Relaxed structures: TaVAl6

In TaVAl6, one Ta atom in 4 was replaced by Ti, Zr or Hf. All runs used one cell of 32 atoms, in which the atoms and the lattice relaxed.

Ti substituting for Ta in TaVAl6 (P4/mmm), 1 in 4, relaxed in r2SCAN (VASP):
{"group": "I4/mmm", "cell": {"a": 7.577, "c": 16.76}, "sites": [["Al", "4d", 0, 0.5, 0.25], ["Al", "4e", 0, 0, 0.2494], ["Al", "8h", 0.2482, 0.2482, 0], ["Al", "16n", 0, 0.2498, 0.3722], ["Al", "16n", 0, 0.2499, 0.1277], ["Ta", "2b", 0, 0, 0.5], ["Ta", "4c", 0, 0.5, 0], ["Ti", "2a", 0, 0, 0], ["V", "8f", 0.25, 0.25, 0.25]]}

Ti substituting for Ta in TaVAl6 (P4/mmm), 1 in 4, relaxed in PBEsol (VASP):
{"group": "I4/mmm", "cell": {"a": 7.57, "c": 16.776}, "sites": [["Al", "4d", 0, 0.5, 0.25], ["Al", "4e", 0, 0, 0.2494], ["Al", "8h", 0.2481, 0.2481, 0], ["Al", "16n", 0, 0.2498, 0.3723], ["Al", "16n", 0, 0.2498, 0.1276], ["Ta", "2b", 0, 0, 0.5], ["Ta", "4c", 0, 0.5, 0], ["Ti", "2a", 0, 0, 0], ["V", "8f", 0.25, 0.25, 0.25]]}

Zr substituting for Ta in TaVAl6 (P4/mmm), 1 in 4, relaxed in r2SCAN (VASP):
{"group": "I4/mmm", "cell": {"a": 7.609, "c": 16.85}, "sites": [["Al", "4d", 0, 0.5, 0.25], ["Al", "4e", 0, 0, 0.2487], ["Al", "8h", 0.2475, 0.2475, 0.5], ["Al", "16n", 0, 0.2491, 0.3718], ["Al", "16n", 0, 0.2523, 0.1291], ["Ta", "2b", 0, 0, 0.5], ["Ta", "4c", 0, 0.5, 0], ["V", "8f", 0.25, 0.25, 0.25], ["Zr", "2a", 0, 0, 0]]}

Zr substituting for Ta in TaVAl6 (P4/mmm), 1 in 4, relaxed in PBEsol (VASP):
{"group": "I4/mmm", "cell": {"a": 7.602, "c": 16.862}, "sites": [["Al", "4d", 0, 0.5, 0.25], ["Al", "4e", 0, 0, 0.2489], ["Al", "8h", 0.2477, 0.2477, 0.5], ["Al", "16n", 0, 0.2492, 0.3719], ["Al", "16n", 0, 0.252, 0.1289], ["Ta", "2b", 0, 0, 0.5], ["Ta", "4c", 0, 0.5, 0], ["V", "8f", 0.25, 0.25, 0.25], ["Zr", "2a", 0, 0, 0]]}

Hf substituting for Ta in TaVAl6 (P4/mmm), 1 in 4, relaxed in r2SCAN (VASP):
{"group": "I4/mmm", "cell": {"a": 7.605, "c": 16.822}, "sites": [["Al", "4d", 0, 0.5, 0.25], ["Al", "4e", 0, 0, 0.249], ["Al", "8h", 0.2478, 0.2478, 0.5], ["Al", "16n", 0, 0.2493, 0.3718], ["Al", "16n", 0, 0.2516, 0.1287], ["Hf", "2a", 0, 0, 0], ["Ta", "2b", 0, 0, 0.5], ["Ta", "4c", 0, 0.5, 0], ["V", "8f", 0.25, 0.25, 0.25]]}

Hf substituting for Ta in TaVAl6 (P4/mmm), 1 in 4, relaxed in PBEsol (VASP):
{"group": "I4/mmm", "cell": {"a": 7.598, "c": 16.837}, "sites": [["Al", "4d", 0, 0.5, 0.25], ["Al", "4e", 0, 0, 0.2491], ["Al", "8h", 0.2479, 0.2479, 0.5], ["Al", "16n", 0, 0.2493, 0.3719], ["Al", "16n", 0, 0.2516, 0.1286], ["Hf", "2a", 0, 0, 0], ["Ta", "2b", 0, 0, 0.5], ["Ta", "4c", 0, 0.5, 0], ["V", "8f", 0.25, 0.25, 0.25]]}
